Relaxed structures from a DFT study of interstitial H in a stack of orthorhombic Hf0.5Zr0.5O2 between W(001) electrodes

They can include metastable forms and reference structures, such as a clean host or a free molecule. Learned potentials proposed many of the starting structures, and made any amorphous part.

A periodic cell (Hf30O120W78Zr30), relaxed in HSE06:
258
Lattice="11.3919 0 0 0.3881 11.6729 0 0.2704 -0.4301 26.0584" pbc="T T T"
W 10.225 6.942 0.034
W 10.867 2.395 0.085
W 3.922 3.302 0.113
W 8.253 4.199 0.06
W 9.474 11.441 0.056
W 8.682 1.993 1.429
W 10.545 4.695 1.432
W 9.807 9.146 1.444
W 2.801 10.036 1.422
W 7.244 10.938 1.432
W 11.266 0.18 1.459
W 4.233 1.095 1.516
W 1.701 2.885 1.472
W 6.129 3.77 1.464
W 3.592 5.536 1.508
W 7.988 6.481 1.462
W 1 7.388 1.467
W 5.428 8.29 1.519
W 2.077 0.622 3.105
W 6.476 1.532 3.066
W 10.895 2.44 3.097
W 3.903 3.33 3.142
W 8.337 4.232 3.118
W 1.333 5.109 3.068
W 5.785 6.024 3.086
W 10.178 6.923 3.104
W 3.205 7.792 3.072
W 7.614 8.705 3.096
W 0.639 9.6 3.108
W 5.022 10.487 3.067
W 9.46 11.391 3.088
W 7.25 10.963 4.525
W 11.286 0.183 4.595
W 4.282 1.075 4.596
W 8.698 1.997 4.584
W 1.72 2.879 4.595
W 6.128 3.781 4.591
W 10.513 4.693 4.609
W 3.547 5.562 4.632
W 7.978 6.488 4.644
W 0.994 7.357 4.617
W 5.408 8.249 4.647
W 9.841 9.155 4.639
W 2.84 10.051 4.59
W 6.515 1.577 6.212
W 10.904 2.445 6.189
W 1.292 5.054 6.208
W 5.761 5.963 6.192
W 3.177 7.804 6.205
W 7.637 8.796 6.227
W 0.685 9.626 6.229
W 5.032 10.454 6.195
W 9.457 11.389 6.174
W 2.085 0.609 6.276
W 3.911 3.349 6.27
W 8.275 4.241 6.275
W 10.166 6.904 6.295
W 7.238 11.038 7.484
W 4.33 1.076 7.581
W 11.118 0.148 7.671
W 8.957 1.992 7.685
W 1.705 2.869 7.653
W 6.045 3.808 7.729
W 10.362 4.66 7.734
W 1.021 7.333 7.675
W 2.948 9.978 7.705
W 3.454 5.59 7.823
W 7.904 6.84 7.814
W 5.405 7.863 7.829
W 10.167 9.138 7.905
O 9.908 1.005 9.33
O 1.921 6.209 9.256
O 4.429 6.861 9.293
O 7.188 11.094 9.385
O 4.394 0.99 9.58
O 0.927 2.473 9.63
Hf 2.36 0.725 9.743
O 6.073 3.387 9.707
O 10.974 4.811 9.741
O 3.183 10.343 9.67
O 9.684 9.7 9.791
Hf 7.729 9.164 9.941
Hf 6.334 1.313 10.243
Hf 1.729 4.343 10.238
Hf 9.093 5.916 10.199
Hf 10.327 2.83 10.306
Hf 5.465 5.255 10.353
Hf 4.248 8.78 10.383
Hf 11.013 11.118 10.54
Hf 0.905 7.509 10.55
O 6.054 9.162 11.248
O 3.545 4.634 11.255
O 1.114 -0.088 11.379
O 7.877 2.196 11.442
O 10.486 6.902 11.385
O 2.612 2.075 11.474
O 7.361 5.842 11.47
O 11.777 9.258 11.45
O 9.372 4.298 11.554
O 2.639 8.122 11.572
O 4.915 6.905 11.681
O 7.417 11.442 11.657
O 10.407 1.336 11.813
O 8.314 8.36 11.839
O 0.46 3.547 11.898
O 1.389 5.912 11.853
O 5.199 1.354 12.054
O 3.95 10.363 12.091
O 5.735 4.105 12.22
O 9.918 10.678 12.264
Zr 0.958 1.662 12.697
Zr 4.103 2.924 12.675
Zr 7.66 3.933 12.726
Zr 6.578 7.577 12.719
Zr 2.083 9.959 12.727
Zr 8.485 0.664 12.784
Zr 10.998 5.198 12.838
Zr 3.293 6.285 12.773
Zr 10.1 8.707 12.767
Zr 5.757 11.023 12.767
O 10.424 6.954 13.944
O 5.964 9.248 13.926
O 1.078 -0.061 13.952
O 2.6 2.108 14.017
O 9.462 4.475 14.042
O 3.431 4.607 13.966
O 0.544 9.114 14.021
O 7.076 -0.209 14.132
O 7.95 2.32 14.051
O 5.005 6.762 14.117
O 2.547 7.316 14.406
O 7.751 7.562 14.449
O 11.539 2.635 14.458
O 7.048 4.981 14.509
O 0.801 5.247 14.531
O 4.626 0.236 14.566
O 9.757 0.601 14.571
O 5.237 2.903 14.602
O 9.498 9.542 14.605
O 3.189 9.881 14.585
Hf 2.735 0.212 15.317
Hf 9.681 2.564 15.319
Hf 1.863 3.639 15.305
Hf 5.156 4.89 15.301
Hf 8.729 6.001 15.307
Hf 0.668 7.283 15.293
Hf 4.261 8.325 15.331
Hf 7.579 9.598 15.302
Hf 11.188 10.686 15.265
Hf 6.302 1.353 15.354
O 3.382 4.394 16.538
O 10.31 6.722 16.458
O 5.81 9.057 16.52
O 1.319 11.392 16.539
O 2.455 1.899 16.55
O 7.859 2.071 16.598
O 9.356 4.253 16.567
O 4.889 6.576 16.649
O 11.813 8.92 16.64
O 7.298 11.237 16.595
O 0.682 3.646 17.019
O 1.351 6.302 17.038
O 8.231 8.605 17.025
O 10.033 10.679 16.986
O 5.161 1.337 17.092
O 10.317 1.633 17.057
O 5.836 3.973 17.093
O 7.615 6.003 17.088
O 3.104 8.331 17.052
O 3.743 10.948 17.087
Zr 8.622 0.517 17.837
Zr 10.993 5.185 17.753
Zr 10.068 8.698 17.83
Zr 0.808 1.59 17.863
Zr 4.106 2.889 17.884
Zr 7.698 3.963 17.877
Zr 3.191 6.339 17.887
Zr 6.524 7.544 17.865
Zr 2.04 9.875 17.905
Zr 5.617 11.007 17.851
O 10.417 6.968 18.949
O 7.04 -0.157 19.091
O 1.209 -0.046 19.092
O 2.551 2.236 19.088
O 9.521 4.463 19.117
O 3.557 4.675 19.087
O 5.945 9.336 19.093
O 7.985 2.311 19.188
O 5.077 6.874 19.268
O 0.554 9.167 19.361
O 9.439 9.775 19.442
O 9.786 0.595 19.52
O 0.851 5.256 19.505
O 4.646 0.317 19.605
O 11.505 2.605 19.574
O 7.062 4.968 19.638
O 2.635 7.305 19.646
O 7.832 7.662 19.554
O 3.337 9.829 19.622
O 5.268 2.907 19.686
Hf 0.662 7.206 20.227
Hf 7.581 9.669 20.244
Hf 8.832 6.074 20.315
Hf 6.435 1.335 20.43
Hf 9.649 2.55 20.433
Hf 1.77 3.65 20.361
Hf 5.147 5.011 20.367
Hf 2.822 0.037 20.472
Hf 4.343 8.354 20.627
Hf 11.098 10.733 20.588
O 10.419 6.667 21.42
O 2.518 1.827 21.644
O 3.286 4.437 21.637
O 7.501 11.189 21.584
O 9.444 4.32 21.736
O 6.175 8.912 21.711
O 1.437 11.258 21.653
O 7.934 2.198 21.794
O 10.283 1.053 21.906
O 4.838 6.522 21.889
O 10.411 9.552 21.948
O 0.556 3.43 22.039
O 5.793 3.9 22.017
O 7.659 6.244 22.007
O 1.325 6.405 21.972
O 5.23 1.186 22.099
O 4.085 10.766 22.13
O 3.097 8.278 22.285
Zr 4.156 2.79 22.517
Zr 7.597 4.302 22.731
Zr 0.782 1.336 22.764
Zr 11.189 5.318 22.787
Zr 3.055 6.316 23.033
Zr 6.01 10.976 22.991
Zr 6.424 7.414 23.346
Zr 8.883 1.232 23.538
Zr 2.874 9.839 23.688
O 6.948 0.647 24.026
O 1.541 5.067 24
O 8.065 8.415 23.994
Zr 10.211 8.933 23.972
O 0.935 9.216 24.041
O 1.909 0.237 24.099
O 6.592 5.441 24.127
O 10.399 6.642 24.105
O 5.257 9.377 24.122
O 9.757 11.005 24.111
O 10.863 1.887 24.223
O 8.488 3.262 24.22
O 3.855 3.193 24.327
W 6.485 0.755 25.921
W 1.772 5.04 25.903
W 5.197 10.191 25.939
W 2.417 0.089 26.036
W 6.002 5.825 25.954
W 3.661 7.129 25.979
W 7.822 8.21 26.036
W 0.905 9.187 26.053

A periodic cell (HHf30O120W78Zr30), relaxed in HSE06:
259
Lattice="11.3919 0 0 0.3881 11.6729 0 0.2704 -0.4301 26.0584" pbc="T T T"
W 10.242 6.959 0.028
W 10.869 2.394 0.088
W 3.928 3.308 0.112
W 8.261 4.197 0.059
W 9.492 11.444 0.053
W 8.688 1.993 1.427
W 10.557 4.703 1.429
W 9.816 9.152 1.444
W 2.806 10.041 1.415
W 7.253 10.938 1.429
W 11.277 0.187 1.46
W 4.247 1.098 1.513
W 1.713 2.893 1.472
W 6.139 3.773 1.462
W 3.604 5.543 1.504
W 8 6.483 1.464
W 1.015 7.395 1.462
W 5.434 8.295 1.522
W 2.088 0.624 3.1
W 6.487 1.532 3.065
W 10.906 2.445 3.095
W 3.916 3.333 3.136
W 8.35 4.236 3.116
W 1.344 5.115 3.064
W 5.797 6.027 3.085
W 10.19 6.928 3.099
W 3.214 7.798 3.07
W 7.623 8.707 3.094
W 0.649 9.602 3.103
W 5.032 10.49 3.064
W 9.47 11.393 3.087
W 7.261 10.965 4.523
W 11.298 0.186 4.592
W 4.294 1.077 4.59
W 8.709 2.001 4.58
W 1.734 2.883 4.589
W 6.142 3.783 4.587
W 10.526 4.699 4.604
W 3.559 5.566 4.627
W 7.992 6.492 4.645
W 1.006 7.361 4.61
W 5.421 8.251 4.646
W 9.851 9.158 4.636
W 2.852 10.054 4.584
W 6.53 1.576 6.21
W 10.922 2.448 6.184
W 1.307 5.064 6.2
W 5.777 5.967 6.189
W 3.194 7.813 6.199
W 7.648 8.795 6.229
W 0.695 9.626 6.223
W 5.05 10.456 6.19
W 9.47 11.39 6.17
W 2.099 0.61 6.266
W 3.934 3.348 6.257
W 8.288 4.244 6.271
W 10.181 6.914 6.293
W 7.253 11.039 7.487
W 4.342 1.071 7.572
W 1.738 2.884 7.633
W 11.124 0.138 7.668
W 8.971 1.992 7.674
W 6.055 3.808 7.729
W 10.375 4.663 7.716
W 1.047 7.345 7.657
W 2.962 9.985 7.694
W 3.466 5.576 7.817
W 7.916 6.836 7.821
W 5.415 7.85 7.83
W 10.17 9.163 7.904
O 1.917 6.255 9.248
O 9.933 0.998 9.314
O 4.435 6.847 9.29
O 7.184 11.094 9.391
O 4.397 0.998 9.573
O 1.003 2.476 9.576
Hf 2.379 0.7 9.746
O 6.088 3.373 9.701
O 10.964 4.824 9.711
O 3.188 10.322 9.664
O 9.677 9.708 9.791
Hf 7.725 9.168 9.966
Hf 1.716 4.401 10.2
Hf 6.331 1.3 10.273
Hf 10.368 2.824 10.278
Hf 9.112 5.895 10.253
Hf 5.441 5.224 10.363
Hf 4.234 8.75 10.391
Hf 0.871 7.511 10.566
Hf 11.003 11.111 10.56
O 3.512 4.614 11.25
O 10.413 7.054 11.238
O 6.031 9.137 11.245
O 1.113 -0.103 11.356
O 2.641 1.98 11.513
O 7.848 2.169 11.47
O 7.37 5.822 11.505
O 11.788 9.268 11.465
O 9.402 4.235 11.565
O 2.627 8.101 11.582
O 0.524 3.504 11.748
O 4.901 6.871 11.684
O 7.412 11.409 11.673
O 10.404 1.319 11.782
O 1.313 5.897 11.888
O 8.277 8.397 11.884
O 5.199 1.335 12.071
O 3.944 10.348 12.093
O 5.716 4.068 12.209
O 9.925 10.664 12.286
Zr 0.962 1.635 12.655
Zr 4.091 2.908 12.707
Zr 7.656 3.93 12.735
Zr 6.56 7.563 12.727
Zr 2.082 9.945 12.741
Zr 8.481 0.649 12.796
Zr 3.263 6.268 12.785
Zr 10.105 8.658 12.767
Zr 5.742 11.016 12.79
Zr 11.105 4.88 13.085
O 1.048 -0.073 13.936
O 10.502 6.874 13.88
O 5.955 9.241 13.936
O 3.423 4.583 13.952
O 0.54 9.1 14.027
O 7.08 -0.213 14.145
O 2.526 2.07 14.052
O 7.96 2.306 14.065
O 11.361 2.989 14.092
O 9.344 4.513 14.061
O 4.979 6.766 14.119
O 2.538 7.324 14.407
O 7.754 7.565 14.448
O 6.993 4.989 14.519
O 4.614 0.235 14.591
O 9.821 0.63 14.584
O 5.212 2.885 14.614
O 9.507 9.524 14.626
O 3.182 9.894 14.596
O 0.866 5.239 14.725
Hf 2.699 0.227 15.338
Hf 5.115 4.889 15.308
Hf 8.694 6.014 15.322
Hf 0.663 7.284 15.297
Hf 4.256 8.33 15.336
Hf 7.582 9.592 15.308
Hf 11.198 10.66 15.271
Hf 6.294 1.35 15.371
Hf 9.674 2.542 15.352
Hf 1.828 3.51 15.427
H 0.731 1.85 15.781
O 10.286 6.757 16.448
O 3.358 4.414 16.547
O 5.812 9.054 16.522
O 7.864 2.095 16.58
O 9.395 4.263 16.573
O 4.889 6.573 16.649
O 11.812 8.925 16.636
O 7.319 11.226 16.598
O 1.349 11.345 16.55
O 2.724 1.891 16.665
O 8.222 8.602 17.036
O 10.044 10.685 17
O 10.242 1.664 17.143
O 5.827 3.975 17.111
O 7.613 5.992 17.106
O 1.317 6.363 17.126
O 3.115 8.32 17.06
O 3.756 10.941 17.103
O 5.272 1.336 17.166
O 0.751 3.673 17.165
Zr 8.604 0.515 17.845
Zr 0.828 1.597 17.769
Zr 10.984 5.22 17.772
Zr 10.069 8.697 17.821
Zr 4.134 2.879 17.913
Zr 7.705 3.959 17.877
Zr 3.185 6.325 17.891
Zr 6.511 7.541 17.868
Zr 2.047 9.856 17.918
Zr 5.623 11.005 17.856
O 10.396 6.963 18.955
O 7.04 -0.188 19.103
O 1.153 -0.063 19.08
O 2.566 2.157 19.146
O 9.513 4.456 19.122
O 3.534 4.65 19.099
O 5.926 9.319 19.103
O 7.963 2.305 19.183
O 5.063 6.858 19.261
O 0.551 9.148 19.349
O 9.444 9.741 19.462
O 4.659 0.302 19.627
O 9.727 0.572 19.565
O 11.503 2.568 19.585
O 0.825 5.253 19.556
O 7.808 7.651 19.563
O 3.322 9.848 19.639
O 7.056 4.954 19.651
O 2.639 7.301 19.669
O 5.252 2.901 19.756
Hf 0.657 7.206 20.232
Hf 7.578 9.662 20.243
Hf 8.823 6.069 20.315
Hf 2.788 0.097 20.42
Hf 6.436 1.32 20.435
Hf 9.652 2.538 20.418
Hf 1.754 3.617 20.351
Hf 5.137 5.007 20.374
Hf 4.338 8.36 20.605
Hf 11.122 10.737 20.558
O 10.407 6.671 21.424
O 3.268 4.454 21.646
O 7.506 11.18 21.593
O 2.518 1.837 21.672
O 9.445 4.321 21.738
O 6.171 8.92 21.717
O 1.448 11.273 21.655
O 7.93 2.203 21.8
O 10.286 1.064 21.917
O 4.843 6.53 21.886
O 10.473 9.55 21.95
O 0.555 3.436 22.049
O 5.785 3.936 22.046
O 7.662 6.25 22.015
O 1.307 6.462 22.008
O 5.254 1.205 22.121
O 4.085 10.816 22.131
O 3.119 8.296 22.288
Zr 4.162 2.8 22.512
Zr 7.603 4.299 22.727
Zr 0.778 1.348 22.767
Zr 11.184 5.32 22.779
Zr 3.054 6.314 23.007
Zr 6.005 10.982 22.982
Zr 6.428 7.416 23.328
Zr 8.885 1.234 23.53
Zr 2.9 9.88 23.645
Zr 10.238 8.935 23.936
O 6.957 0.639 24.032
O 1.542 5.064 24.001
O 8.069 8.422 23.998
O 0.963 9.228 24.047
O 1.905 0.251 24.116
O 6.605 5.447 24.132
O 10.399 6.652 24.104
O 5.228 9.387 24.116
O 9.755 10.995 24.112
O 10.859 1.888 24.231
O 8.487 3.259 24.223
O 3.871 3.195 24.329
W 6.505 0.756 25.924
W 1.77 5.038 25.897
W 6.025 5.833 25.95
W 5.197 10.191 25.936
W 2.44 0.111 26.039
W 3.676 7.121 25.985
W 7.815 8.196 26.031
W 0.894 9.19 26.048
